Relaxed structures: In4S4TeSe

In In4S4TeSe, every In atom was replaced by Al or Ga. Each began in the structure of In4S4TeSe, and the atoms and the lattice relaxed within its symmetry.

Al4S4TeSe (Imm2), relaxed in LDA (SIESTA):
{"group": "Imm2", "cell": {"a": 6.776, "b": 6.924, "c": 10.039}, "sites": [["Al", "4c", 0.2257, 0.5, 0.752], ["Al", "4d", 0, 0.2205, 0.0024], ["S", "4c", 0.2484, 0.5, 0.5265], ["S", "4d", 0, 0.2537, 0.7779], ["Se", "2a", 0, 0, 0.3952], ["Te", "2b", 0, 0.5, 0.1689]]}

Ga4S4TeSe (Imm2), relaxed in LDA (SIESTA):
{"group": "Imm2", "cell": {"a": 6.824, "b": 6.969, "c": 10.083}, "sites": [["Ga", "4c", 0.2277, 0.5, 0.7516], ["Ga", "4d", 0, 0.2244, 0.0031], ["S", "4c", 0.248, 0.5, 0.5253], ["S", "4d", 0, 0.2526, 0.7771], ["Se", "2a", 0, 0, 0.3971], ["Te", "2b", 0, 0.5, 0.1703]]}
